Relaxed structures from a DFT study of these cases:
- Al vacancy in Cu3Al (Pmmn)
- interstitial Cu in Cu3Al (Pmmn)
- interstitial Al in Cu3Al (Pmmn)
- Cu on Al's site in Cu3Al (Pmmn)
- Cu vacancy in Cu3Al (Pmmn)
- Al on Cu's site in Cu3Al (Pmmn)

They can include metastable forms and reference structures, such as a clean host or a free molecule. Learned potentials proposed many of the starting structures, and made any amorphous part.

A periodic cell (Al49Cu144), relaxed in r2SCAN:
193
Lattice="0 -10.2791 -8.9549 0 -10.2791 8.9549 -12.5612 0 8.9549" pbc="T T T"
Cu -0.008 -12.881 -6.018
Cu -0.008 -7.677 -6.018
Cu -2.215 -11.666 -5.54
Cu -2.215 -8.893 -5.54
Cu -1.299 -10.279 -4.001
Cu -4.224 -11.582 -3.83
Cu -4.224 -8.976 -3.83
Cu -2.097 -15.372 -3.01
Al -2.041 -12.727 -3.044
Cu -6.3 -10.279 -2.973
Al -2.041 -7.831 -3.044
Cu -2.097 -5.187 -3.01
Cu -2.747 -10.279 -2.427
Al -0.103 -10.279 -1.636
Cu -0.007 -17.983 -1.493
Al -4.193 -15.37 -1.525
Cu -4.172 -12.761 -1.524
Al -8.414 -10.279 -1.501
Cu -4.172 -7.797 -1.524
Al -4.193 -5.188 -1.525
Cu -0.007 -2.575 -1.493
Al -4.55 -10.279 -1.154
Cu -2.099 -16.63 -0.793
Cu -2.094 -14.095 -0.779
Cu -2.094 -6.463 -0.779
Cu -2.099 -3.928 -0.793
Cu -6.276 -14.145 -0.746
Cu -6.414 -11.643 -0.702
Cu -6.414 -8.915 -0.702
Cu -6.276 -6.413 -0.746
Cu -2.098 -11.603 -0.596
Cu -2.098 -8.955 -0.596
Cu -0.012 -19.248 0.733
Cu -4.214 -16.66 0.696
Cu -8.372 -14.132 0.716
Cu -4.187 -14.102 0.713
Cu -0.003 -14.102 0.712
Cu -4.187 -6.456 0.713
Cu -0.003 -6.456 0.712
Cu -8.372 -6.426 0.716
Cu -4.214 -3.898 0.696
Cu -0.012 -1.31 0.733
Cu -8.412 -11.574 0.75
Cu -4.203 -11.608 0.843
Cu -8.412 -8.984 0.75
Cu -4.203 -8.95 0.843
Al -2.106 -17.845 1.377
Al -2.106 -2.713 1.377
Cu -6.285 -15.418 1.481
Cu -2.097 -15.367 1.455
Al -10.469 -12.87 1.482
Al -6.293 -12.868 1.523
Al -2.087 -12.851 1.547
Cu -10.47 -10.279 1.455
Cu -6.276 -10.279 1.461
Cu -2.1 -10.279 1.547
Al -10.469 -7.688 1.482
Al -6.293 -7.691 1.523
Al -2.087 -7.707 1.547
Cu -2.097 -5.191 1.455
Cu -6.285 -5.14 1.481
Cu -4.25 -17.936 2.928
Cu -4.25 -2.622 2.928
Al -8.381 -15.42 2.967
Al -4.189 -15.405 2.963
Al -0.004 -15.396 2.952
Cu -8.355 -12.87 2.984
Cu -4.186 -12.861 3.029
Al -12.449 -10.279 2.979
Al -8.327 -10.279 2.963
Al -4.186 -10.279 3.026
Cu -8.355 -7.688 2.984
Cu -4.186 -7.697 3.029
Al -4.189 -5.154 2.963
Al -0.004 -5.162 2.952
Al -8.381 -5.138 2.967
Cu -6.326 -19.274 3.734
Cu -6.291 -16.702 3.731
Cu -2.102 -16.688 3.714
Cu -6.276 -14.153 3.741
Cu -2.089 -14.151 3.741
Cu -10.477 -14.134 3.741
Cu -10.368 -11.572 3.686
Cu -6.267 -11.562 3.737
Cu -10.368 -8.987 3.686
Cu -6.267 -8.996 3.737
Cu -10.477 -6.424 3.741
Cu -6.276 -6.406 3.741
Cu -2.089 -6.407 3.741
Cu -6.291 -3.856 3.731
Cu -2.102 -3.87 3.714
Cu -6.326 -1.284 3.734
Cu -2.089 -11.56 3.764
Cu -2.089 -8.998 3.764
Cu -8.388 -19.273 5.207
Cu -8.375 -16.72 5.195
Cu -4.175 -16.738 5.199
Cu -12.558 -14.225 5.191
Cu -4.185 -14.156 5.215
Cu -8.346 -14.15 5.194
Cu -12.275 -11.842 5.163
Cu -8.342 -11.571 5.209
Cu -4.182 -11.578 5.235
Cu -0.005 -11.561 5.213
Cu -8.342 -8.988 5.209
Cu -4.182 -8.981 5.235
Cu -0.005 -8.997 5.213
Cu -12.275 -8.716 5.163
Cu -8.346 -6.409 5.194
Cu -4.185 -6.402 5.215
Cu -12.558 -6.333 5.191
Cu -8.375 -3.838 5.195
Cu -4.175 -3.82 5.199
Cu -8.388 -1.285 5.207
Cu -10.443 -10.279 5.932
Al -10.48 -17.999 5.963
Al -6.292 -17.991 5.976
Cu -10.452 -15.449 5.957
Cu -6.279 -15.435 5.951
Al -10.35 -12.922 6.011
Al -6.268 -12.861 5.965
Al -2.096 -12.877 5.95
Cu -6.266 -10.279 5.959
Cu -2.098 -10.279 5.975
Al -6.268 -7.698 5.965
Al -2.096 -7.681 5.95
Al -10.35 -7.636 6.011
Cu -10.452 -5.11 5.957
Cu -6.279 -5.123 5.951
Al -10.48 -2.559 5.963
Al -6.292 -2.567 5.976
Cu -8.418 -17.97 7.449
Al -12.552 -15.413 7.437
Al -8.372 -15.414 7.439
Cu -12.544 -12.855 7.447
Al -8.373 -10.279 7.445
Cu -12.544 -7.704 7.447
Al -12.552 -5.146 7.437
Al -8.372 -5.144 7.439
Cu -8.418 -2.589 7.449
Cu -4.189 -12.873 7.461
Cu -8.346 -12.848 7.475
Al -4.186 -10.279 7.461
Al -0.01 -10.279 7.458
Cu -8.346 -7.71 7.475
Cu -4.189 -7.685 7.461
Cu -10.488 -19.273 8.209
Cu -10.471 -16.693 8.208
Cu -6.284 -14.151 8.2
Cu -10.46 -14.144 8.228
Cu -6.278 -11.563 8.199
Cu -2.102 -11.613 8.155
Cu -10.492 -11.546 8.184
Cu -10.492 -9.013 8.184
Cu -6.278 -8.996 8.199
Cu -2.102 -8.945 8.155
Cu -10.46 -6.414 8.228
Cu -6.284 -6.407 8.2
Cu -10.471 -3.865 8.208
Cu -10.488 -1.285 8.209
Cu -12.55 -16.67 9.659
Cu -8.378 -14.135 9.685
Cu -8.392 -11.567 9.67
Cu -4.196 -11.595 9.678
Cu -12.556 -11.549 9.666
Cu -12.556 -9.009 9.666
Cu -8.392 -8.991 9.67
Cu -4.196 -8.964 9.678
Cu -8.378 -6.423 9.685
Cu -12.55 -3.888 9.659
Al -2.098 -10.279 10.253
Cu -10.469 -15.411 10.44
Al -6.31 -12.851 10.427
Al -10.475 -12.839 10.437
Cu -10.473 -10.279 10.427
Cu -6.308 -10.279 10.406
Al -10.475 -7.72 10.437
Al -6.31 -7.707 10.427
Cu -10.469 -5.147 10.44
Cu -12.556 -12.836 11.94
Cu -8.392 -12.848 11.928
Al -12.559 -10.279 11.925
Al -8.394 -10.279 11.914
Al -4.306 -10.279 11.904
Cu -12.556 -7.722 11.94
Cu -8.392 -7.711 11.928
Cu -10.473 -14.137 12.685
Cu -10.474 -11.557 12.688
Cu -10.474 -9.001 12.688
Cu -10.473 -6.421 12.685
Cu -12.56 -14.104 14.161
Cu -12.56 -6.454 14.161
Cu -10.48 -10.279 14.913

A periodic cell (Al49Cu144), relaxed in r2SCAN:
193
Lattice="0 -10.2791 -8.9549 0 -10.2791 8.9549 -12.5612 0 8.9549" pbc="T T T"
Cu -2.09 -10.256 -7.432
Cu -0.006 -7.721 -5.972
Cu -2.086 -8.989 -5.208
Cu -2.078 -11.509 -5.116
Cu -4.19 -11.57 -3.753
Cu -4.183 -8.995 -3.761
Al -2.092 -12.846 -2.953
Cu -6.276 -10.274 -3.004
Cu -2.09 -10.263 -2.953
Al -2.084 -7.711 -2.992
Cu -4.186 -7.76 -1.559
Cu -0.011 -17.982 -1.492
Al -0.007 -15.417 -1.491
Cu -4.187 -12.854 -1.507
Al -8.357 -10.271 -1.508
Al -4.186 -10.307 -1.523
Cu -2.004 -3.897 -0.873
Cu -2.064 -6.423 -0.767
Cu -2.098 -16.699 -0.74
Cu -6.278 -14.131 -0.74
Cu -2.093 -14.132 -0.732
Cu -6.275 -11.551 -0.745
Cu -2.091 -11.55 -0.724
Cu -6.268 -8.986 -0.738
Cu -2.099 -8.985 -0.724
Cu -6.26 -6.382 -0.699
Cu -4.782 -4.732 0.592
Cu -3.592 -2.954 0.595
Cu -0.002 -16.703 0.733
Cu -4.186 -16.638 0.729
Cu -8.373 -14.123 0.735
Cu -4.185 -14.123 0.728
Cu -8.368 -11.566 0.73
Cu -4.184 -11.622 0.724
Cu -4.178 -9.164 0.724
Cu -8.371 -8.997 0.731
Cu -4.061 -6.831 0.671
Cu -8.45 -6.47 0.707
Cu -0.008 -6.403 0.735
Cu -2.2 -5.067 1.425
Al -2.083 -17.97 1.493
Cu -6.289 -15.403 1.485
Cu -2.082 -15.41 1.478
Al -6.28 -12.851 1.489
Al -10.44 -12.842 1.503
Al -2.086 -12.849 1.495
Cu -10.451 -10.27 1.492
Cu -6.289 -10.301 1.482
Cu -2.066 -10.299 1.497
Al -10.486 -7.711 1.507
Al -6.27 -7.743 1.499
Al -2.019 -7.739 1.528
Cu -6.63 -5.26 1.694
Al -1.756 -2.503 1.797
Al -4.192 -20.51 2.986
Cu -4.191 -17.959 2.984
Al -8.369 -15.42 2.973
Al -4.188 -15.408 2.964
Al -0.001 -15.421 2.975
Cu -4.183 -12.853 2.977
Cu -8.362 -12.841 2.99
Cu -0.001 -12.838 2.981
Al -12.551 -10.293 2.977
Al -8.363 -10.26 2.973
Al -4.179 -10.301 2.965
Cu -8.37 -7.68 2.979
Cu -4.173 -7.742 2.988
Al -4.224 -5.168 2.972
Al -0.026 -5.118 2.955
Cu -4.131 -2.545 2.969
Cu -12.397 -12.849 3.111
Al -8.506 -5.128 3.089
Cu -6.287 -19.266 3.748
Cu -6.29 -16.692 3.738
Cu -2.09 -16.706 3.718
Cu -6.286 -14.136 3.72
Cu -2.084 -14.148 3.699
Cu -6.28 -11.551 3.717
Cu -2.078 -11.545 3.73
Cu -10.464 -8.99 3.743
Cu -6.281 -8.999 3.732
Cu -2.1 -6.41 3.719
Cu -6.279 -3.853 3.741
Cu -6.261 -1.291 3.706
Cu -10.426 -14.161 3.756
Cu -10.425 -11.527 3.756
Cu -2.08 -9.004 3.752
Cu -6.293 -6.453 3.803
Cu -10.498 -6.436 3.751
Cu -2.094 -3.881 3.798
Cu -8.37 -19.257 5.214
Cu -8.381 -16.707 5.205
Cu -4.189 -16.723 5.17
Cu -12.557 -14.142 5.243
Cu -8.369 -14.129 5.216
Cu -4.194 -14.126 5.165
Cu -8.376 -11.553 5.207
Cu -4.184 -11.543 5.166
Cu -12.556 -8.993 5.21
Cu -8.379 -8.97 5.205
Cu -4.183 -8.966 5.175
Cu -12.555 -6.439 5.202
Cu -8.385 -6.434 5.249
Cu -4.183 -6.42 5.2
Cu -0.008 -6.422 5.205
Cu -8.369 -3.828 5.232
Cu -4.192 -3.844 5.195
Cu -8.355 -1.287 5.2
Cu -12.543 -11.55 5.254
Cu -6.289 -15.418 5.941
Cu -2.064 -15.438 5.897
Al -2.085 -12.879 5.87
Al -6.296 -12.825 5.911
Cu -6.31 -10.266 5.93
Al -10.47 -17.983 5.975
Al -6.282 -17.975 5.978
Cu -10.471 -15.421 5.968
Al -10.469 -12.847 5.967
Cu -10.458 -10.266 5.976
Cu -2.083 -10.305 5.999
Al -10.472 -7.708 5.988
Al -6.28 -7.715 5.997
Al -2.091 -7.714 5.969
Cu -10.456 -5.129 5.956
Cu -6.281 -5.133 5.97
Cu -2.096 -5.146 5.979
Al -10.454 -2.554 5.971
Al -6.275 -2.562 5.97
Al -4.134 -15.448 7.315
Cu -4.211 -12.79 7.324
Al -4.25 -10.173 7.348
Al -8.396 -15.43 7.446
Cu -8.4 -12.828 7.448
Cu -4.183 -7.653 7.438
Al -12.526 -5.148 7.43
Al -4.187 -5.116 7.441
Cu -12.546 -2.529 7.434
Cu -8.357 -17.98 7.461
Cu -12.558 -12.843 7.476
Al -12.559 -10.268 7.47
Al -8.38 -10.261 7.457
Cu -12.553 -7.711 7.466
Cu -8.377 -7.703 7.478
Al -8.368 -5.13 7.463
Cu -8.364 -2.559 7.466
Cu -6.365 -14.08 8.097
Cu -10.446 -19.262 8.22
Cu -10.49 -16.7 8.211
Cu -10.475 -14.137 8.216
Cu -10.465 -11.554 8.217
Cu -6.301 -11.54 8.183
Cu -10.466 -8.99 8.222
Cu -6.29 -8.99 8.237
Cu -2.102 -9.025 8.218
Cu -10.463 -6.408 8.221
Cu -6.278 -6.412 8.223
Cu -10.457 -3.845 8.211
Cu -10.442 -1.266 8.211
Al -2.109 -11.599 8.306
Cu -4.312 -11.133 9.618
Cu -12.553 -19.259 9.684
Cu -12.557 -14.122 9.692
Cu -8.394 -14.12 9.675
Cu -12.548 -11.565 9.69
Cu -8.353 -11.577 9.689
Cu -12.544 -8.983 9.685
Cu -8.391 -8.975 9.693
Cu -4.191 -8.798 9.672
Cu -8.38 -6.418 9.69
Cu -12.527 -3.846 9.667
Cu -12.497 -1.255 9.66
Cu -10.482 -15.412 10.443
Al -6.19 -12.888 10.396
Cu -10.457 -10.276 10.436
Cu -10.465 -5.132 10.446
Al -10.462 -12.841 10.451
Cu -6.356 -10.228 10.475
Al -10.473 -7.699 10.452
Al -6.295 -7.672 10.464
Cu -8.345 -12.855 11.923
Al -12.544 -10.266 11.923
Al -8.386 -10.278 11.946
Cu -12.545 -7.695 11.949
Cu -8.38 -7.708 11.943
Cu -10.497 -14.109 12.701
Cu -10.456 -11.555 12.684
Cu -10.463 -8.991 12.692
Cu -10.474 -6.415 12.694
Cu -12.544 -11.553 14.148
Cu -12.548 -14.125 14.161
Cu -12.556 -8.982 14.157
Cu -10.438 -10.272 14.9
Al -12.493 -10.233 16.372

A periodic cell (Al49Cu144), relaxed in r2SCAN:
193
Lattice="0 -10.2791 -8.9549 0 -10.2791 8.9549 -12.5612 0 8.9549" pbc="T T T"
Cu -2.072 -10.308 -7.419
Al -3.839 -10.292 -5.613
Cu -1.959 -8.935 -5.172
Cu -1.961 -11.648 -5.139
Cu -4.167 -11.621 -3.619
Cu -4.165 -8.95 -3.625
Cu -2.085 -15.434 -2.975
Cu -2.094 -10.285 -2.996
Al -2.073 -7.701 -2.951
Cu -2.084 -5.157 -2.998
Al -2.074 -12.879 -2.93
Cu -6.265 -10.282 -2.934
Al -4.181 -15.409 -1.498
Cu -0.005 -12.873 -1.482
Al -8.364 -10.282 -1.504
Al -0.035 -10.282 -1.506
Cu -0.008 -7.692 -1.488
Al -4.176 -5.149 -1.509
Cu -4.183 -12.867 -1.439
Al -4.18 -10.284 -1.445
Cu -4.178 -7.698 -1.446
Cu -2.08 -16.712 -0.737
Cu -2.093 -14.158 -0.722
Cu -6.281 -14.146 -0.724
Cu -6.278 -11.566 -0.715
Cu -2.096 -11.567 -0.728
Cu -6.275 -8.996 -0.716
Cu -2.096 -9.001 -0.733
Cu -6.275 -6.412 -0.726
Cu -2.092 -6.41 -0.735
Cu -2.079 -3.852 -0.74
Cu -4.196 -16.74 0.734
Cu -0.024 -14.156 0.728
Cu -8.369 -14.094 0.735
Cu -8.365 -11.562 0.737
Cu -0.015 -11.574 0.735
Cu -8.359 -9.003 0.741
Cu -0.014 -8.992 0.733
Cu -8.364 -6.471 0.735
Cu -4.184 -6.41 0.744
Cu -0.022 -6.412 0.723
Cu -4.192 -3.827 0.73
Cu -4.186 -14.156 0.75
Cu -4.183 -11.582 0.759
Cu -4.182 -8.983 0.757
Al -2.072 -18.01 1.499
Cu -6.27 -15.448 1.486
Cu -2.093 -15.446 1.481
Al -6.271 -12.86 1.496
Al -2.098 -12.862 1.496
Al -10.45 -12.84 1.497
Cu -10.454 -10.283 1.483
Cu -6.269 -10.282 1.488
Cu -2.094 -10.281 1.487
Al -10.452 -7.726 1.495
Al -6.269 -7.701 1.496
Al -2.096 -7.706 1.493
Cu -6.264 -5.114 1.486
Cu -2.092 -5.142 1.481
Al -2.077 -2.624 1.617
Cu -4.194 -18.076 2.965
Al -4.18 -15.465 2.966
Al -8.375 -15.413 2.973
Cu -12.503 -12.871 2.992
Cu -4.179 -12.868 2.991
Cu -0.028 -12.854 3.007
Cu -8.358 -12.848 2.991
Al -12.517 -10.288 2.986
Al -8.359 -10.284 2.98
Al -4.18 -10.282 2.974
Cu -12.513 -7.7 2.979
Cu -8.359 -7.716 2.991
Cu -4.179 -7.697 2.987
Cu -0.024 -7.714 3.002
Al -8.371 -5.152 2.973
Al -4.176 -5.106 2.968
Cu -4.209 -2.5 2.978
Cu -6.275 -16.727 3.714
Cu -2.093 -16.711 3.73
Cu -6.269 -14.175 3.708
Cu -2.088 -14.175 3.708
Cu -10.455 -14.146 3.744
Cu -10.442 -11.565 3.739
Cu -6.264 -11.569 3.709
Cu -2.087 -11.554 3.725
Cu -10.445 -9.001 3.736
Cu -6.267 -8.993 3.708
Cu -2.086 -9.006 3.734
Cu -10.455 -6.423 3.74
Cu -6.267 -6.39 3.71
Cu -2.087 -6.42 3.734
Cu -6.276 -3.839 3.717
Cu -2.092 -3.892 3.779
Cu -6.265 -19.237 3.873
Cu -6.265 -1.324 3.872
Cu -8.363 -19.282 5.193
Cu -8.363 -16.725 5.198
Cu -4.182 -16.73 5.2
Cu -8.367 -14.153 5.193
Cu -4.172 -14.166 5.183
Cu -12.552 -14.139 5.211
Cu -12.514 -11.579 5.242
Cu -8.36 -11.578 5.203
Cu -4.172 -11.573 5.191
Cu -12.519 -8.991 5.234
Cu -8.361 -8.983 5.203
Cu -4.169 -8.977 5.183
Cu -12.555 -6.434 5.2
Cu -8.368 -6.409 5.191
Cu -4.164 -6.404 5.19
Cu -8.364 -3.838 5.199
Cu -4.185 -3.843 5.21
Cu -8.363 -1.279 5.192
Cu -6.269 -15.437 5.943
Al -6.26 -12.9 5.877
Al -2.068 -12.899 5.872
Cu -10.455 -10.281 5.943
Cu -6.283 -10.277 5.896
Al -6.262 -7.662 5.882
Cu -6.271 -5.128 5.946
Al -10.453 -17.998 5.966
Al -6.278 -17.975 6.023
Cu -10.457 -15.425 5.973
Al -10.452 -12.868 5.966
Cu -2.063 -10.306 5.976
Al -10.458 -7.698 5.962
Al -2.067 -7.722 5.956
Cu -10.458 -5.141 5.971
Al -10.451 -2.565 5.961
Al -6.282 -2.588 6.024
Al -8.361 -15.445 7.434
Cu -8.35 -12.887 7.409
Cu -4.112 -12.873 7.395
Al -8.416 -10.281 7.418
Al -4.2 -10.231 7.375
Cu -8.364 -7.669 7.406
Cu -4.138 -7.662 7.414
Al -12.55 -5.138 7.449
Al -8.367 -5.112 7.434
Cu -12.555 -2.553 7.438
Cu -12.54 -17.98 7.459
Cu -8.367 -18.002 7.462
Al -12.547 -15.42 7.459
Cu -8.375 -2.558 7.463
Cu -6.163 -11.688 7.995
Cu -6.198 -8.862 8.01
Cu -10.436 -19.27 8.221
Cu -10.453 -16.698 8.216
Cu -6.26 -14.162 8.201
Cu -10.445 -14.129 8.233
Cu -10.544 -11.564 8.159
Cu -10.543 -8.996 8.161
Cu -2.054 -9.02 8.201
Cu -10.452 -6.428 8.229
Cu -6.272 -6.393 8.205
Cu -10.464 -3.858 8.213
Cu -10.454 -1.282 8.214
Al -2.055 -11.566 8.252
Cu -7.158 -10.298 9.494
Cu -8.667 -11.91 9.634
Cu -4.129 -11.596 9.611
Cu -4.129 -8.975 9.606
Cu -8.652 -8.664 9.632
Cu -12.544 -19.281 9.685
Cu -12.554 -16.725 9.683
Cu -8.363 -14.262 9.679
Cu -8.37 -6.306 9.68
Cu -12.56 -3.84 9.679
Cu -12.549 -1.295 9.685
Cu -10.475 -15.46 10.446
Al -6.327 -12.747 10.412
Cu -10.459 -10.282 10.405
Al -6.322 -7.815 10.412
Cu -10.48 -5.104 10.445
Al -10.591 -12.933 10.504
Al -10.583 -7.633 10.499
Cu -5.613 -10.274 10.976
Al -8.277 -10.283 11.822
Al -12.555 -15.423 11.924
Cu -8.384 -12.869 11.936
Al -12.544 -10.283 11.917
Cu -8.383 -7.696 11.935
Al -12.559 -5.147 11.926
Cu -10.466 -14.155 12.713
Cu -10.437 -11.553 12.664
Cu -10.434 -9.012 12.663
Cu -10.469 -6.412 12.714
Cu -12.534 -11.565 14.147
Cu -12.537 -8.99 14.142
Cu -12.544 -14.144 14.166
Cu -12.554 -6.427 14.172
Cu -10.431 -10.28 14.892
Al -12.462 -10.234 16.364

A periodic cell (Al48Cu145), relaxed in r2SCAN:
193
Lattice="0 -10.2791 -8.9549 0 -10.2791 8.9549 -12.5612 0 8.9549" pbc="T T T"
Cu -2.721 -10.279 -6.951
Al -0.082 -10.279 -6.085
Al -4.517 -10.279 -5.65
Cu -2.097 -11.602 -5.087
Cu -2.097 -8.956 -5.087
Cu 0 -14.115 -3.753
Cu 0 -6.443 -3.753
Cu -4.199 -11.61 -3.636
Cu -4.199 -8.949 -3.636
Cu -6.271 -10.279 -3.005
Al -2.084 -12.863 -2.934
Cu -2.098 -10.279 -2.938
Al -2.084 -7.695 -2.934
Cu -0.011 -17.954 -1.543
Al 0 -15.394 -1.519
Al -8.327 -10.279 -1.507
Al -4.183 -10.279 -1.45
Al 0 -5.164 -1.519
Al -4.184 -5.149 -1.504
Cu -0.011 -2.604 -1.543
Cu -4.183 -12.862 -1.448
Cu -4.183 -7.697 -1.448
Cu -2.096 -16.68 -0.75
Cu -6.27 -14.153 -0.729
Cu -2.086 -14.146 -0.726
Cu -6.266 -11.563 -0.734
Cu -2.087 -11.563 -0.715
Cu -6.266 -8.995 -0.734
Cu -2.087 -8.995 -0.715
Cu -6.27 -6.405 -0.729
Cu -2.086 -6.412 -0.726
Cu -2.096 -3.879 -0.75
Cu -4.169 -16.735 0.733
Cu -8.337 -14.152 0.725
Cu -4.179 -14.151 0.746
Cu -8.347 -11.57 0.737
Cu -0.001 -11.558 0.738
Cu -8.347 -8.988 0.737
Cu -0.001 -9 0.738
Cu -8.337 -6.406 0.725
Cu -4.179 -6.407 0.746
Cu -4.169 -3.823 0.733
Cu -4.181 -11.577 0.758
Cu -4.181 -8.981 0.758
Al -2.037 -18.091 1.454
Cu -6.27 -15.432 1.485
Cu -2.097 -15.444 1.487
Al -6.265 -12.858 1.497
Al -2.093 -12.858 1.498
Cu -10.463 -10.279 1.454
Cu -6.268 -10.279 1.487
Cu -2.096 -10.279 1.491
Al -6.265 -7.7 1.497
Al -2.093 -7.7 1.498
Cu -6.27 -5.126 1.485
Cu -2.097 -5.114 1.487
Al -2.037 -2.467 1.454
Al -10.33 -12.934 1.554
Al -10.33 -7.624 1.554
Cu -4.169 -18.06 2.968
Al -4.185 -15.453 2.969
Al -8.366 -15.414 2.972
Cu -12.539 -12.868 2.984
Cu -4.183 -12.864 2.993
Cu -8.335 -12.849 3.011
Cu -0.005 -12.844 2.991
Al -8.376 -10.279 2.971
Al -4.185 -10.279 2.982
Al -0.004 -10.279 2.979
Cu -12.539 -7.69 2.984
Cu -8.335 -7.71 3.011
Cu -4.183 -7.694 2.993
Cu -0.005 -7.714 2.991
Al -8.366 -5.144 2.972
Al -4.185 -5.105 2.969
Cu -4.169 -2.498 2.968
Cu -6.271 -16.691 3.741
Cu -2.089 -16.723 3.715
Cu -2.095 -14.17 3.713
Cu -6.275 -14.149 3.735
Cu -6.275 -11.559 3.732
Cu -2.099 -11.566 3.715
Cu -10.486 -11.549 3.714
Cu -10.486 -9.009 3.714
Cu -6.275 -9 3.732
Cu -2.099 -8.992 3.715
Cu -6.275 -6.409 3.735
Cu -2.095 -6.388 3.713
Cu -6.271 -3.867 3.741
Cu -2.089 -3.835 3.715
Cu -6.398 -19.202 3.781
Cu -10.455 -14.152 3.765
Cu -10.455 -6.406 3.765
Cu -6.398 -1.356 3.781
Cu -8.403 -19.263 5.233
Cu -8.369 -16.705 5.203
Cu -4.182 -16.722 5.203
Cu -4.198 -14.156 5.192
Cu -8.371 -14.135 5.219
Cu -12.556 -11.555 5.195
Cu -8.389 -11.567 5.202
Cu -4.194 -11.577 5.201
Cu -0.006 -11.575 5.202
Cu -12.556 -9.003 5.195
Cu -8.389 -8.991 5.202
Cu -4.194 -8.981 5.201
Cu -0.006 -8.983 5.202
Cu -8.371 -6.423 5.219
Cu -4.198 -6.402 5.192
Cu -8.369 -3.854 5.203
Cu -4.182 -3.836 5.203
Cu -8.403 -1.295 5.233
Cu -2.094 -15.433 5.946
Al -2.104 -12.896 5.889
Cu -6.304 -10.279 5.944
Cu -2.099 -10.279 5.908
Al -2.104 -7.662 5.889
Cu -2.094 -5.125 5.946
Al -10.469 -17.974 5.966
Al -6.288 -17.967 6.006
Cu -10.467 -15.418 5.975
Cu -6.278 -15.415 5.968
Al -10.472 -12.843 5.968
Al -6.298 -12.846 5.958
Cu -10.471 -10.279 5.956
Al -10.472 -7.715 5.968
Al -6.298 -7.713 5.958
Cu -10.467 -5.14 5.975
Cu -6.278 -5.143 5.968
Al -10.469 -2.584 5.966
Al -6.288 -2.591 6.006
Cu -4.235 -12.89 7.418
Al -8.388 -10.279 7.445
Al -4.244 -10.279 7.408
Cu -4.235 -7.669 7.418
Cu -8.355 -17.968 7.468
Al -8.377 -15.418 7.453
Cu -12.554 -12.836 7.463
Cu -8.384 -12.848 7.459
Al -12.558 -10.279 7.451
Cu -12.554 -7.723 7.463
Cu -8.384 -7.71 7.459
Al -8.377 -5.14 7.453
Al -4.184 -5.13 7.451
Cu -8.355 -2.59 7.468
Cu -2.204 -11.672 8.007
Cu -2.204 -8.886 8.007
Cu -10.378 -19.276 8.161
Cu -10.476 -16.71 8.234
Cu -10.47 -14.14 8.217
Cu -6.285 -14.133 8.218
Cu -10.47 -11.558 8.215
Cu -6.31 -11.556 8.212
Cu -10.47 -9 8.215
Cu -6.31 -9.002 8.212
Cu -10.47 -6.418 8.217
Cu -6.285 -6.425 8.218
Cu -10.476 -3.848 8.234
Cu -10.378 -1.282 8.161
Cu -1.169 -10.279 9.483
Cu -12.253 -18.922 9.639
Cu -4.238 -11.585 9.621
Cu -4.238 -8.974 9.621
Cu -12.253 -1.636 9.639
Cu -12.558 -16.574 9.682
Cu -12.559 -14.088 9.691
Cu -8.37 -14.117 9.681
Cu -8.381 -11.565 9.689
Cu -8.381 -8.993 9.689
Cu -12.559 -6.47 9.691
Cu -8.37 -6.441 9.681
Cu -12.558 -3.984 9.682
Cu -10.448 -15.379 10.449
Al -10.473 -12.835 10.449
Cu -10.472 -10.279 10.438
Al -10.473 -7.723 10.449
Cu -10.448 -5.179 10.449
Al -6.291 -12.848 10.462
Cu -6.3 -10.279 10.466
Al -6.291 -7.71 10.462
Al -12.552 -15.408 11.932
Cu -8.409 -12.866 11.936
Al -8.405 -10.279 11.938
Cu -8.409 -7.692 11.936
Al -12.552 -5.15 11.932
Cu -10.468 -14.138 12.698
Cu -10.479 -11.562 12.691
Cu -10.479 -8.996 12.691
Cu -10.468 -6.42 12.698
Cu -12.558 -14.148 14.15
Cu -12.558 -6.41 14.15
Cu -10.464 -10.279 14.894
Al -12.506 -10.279 16.361
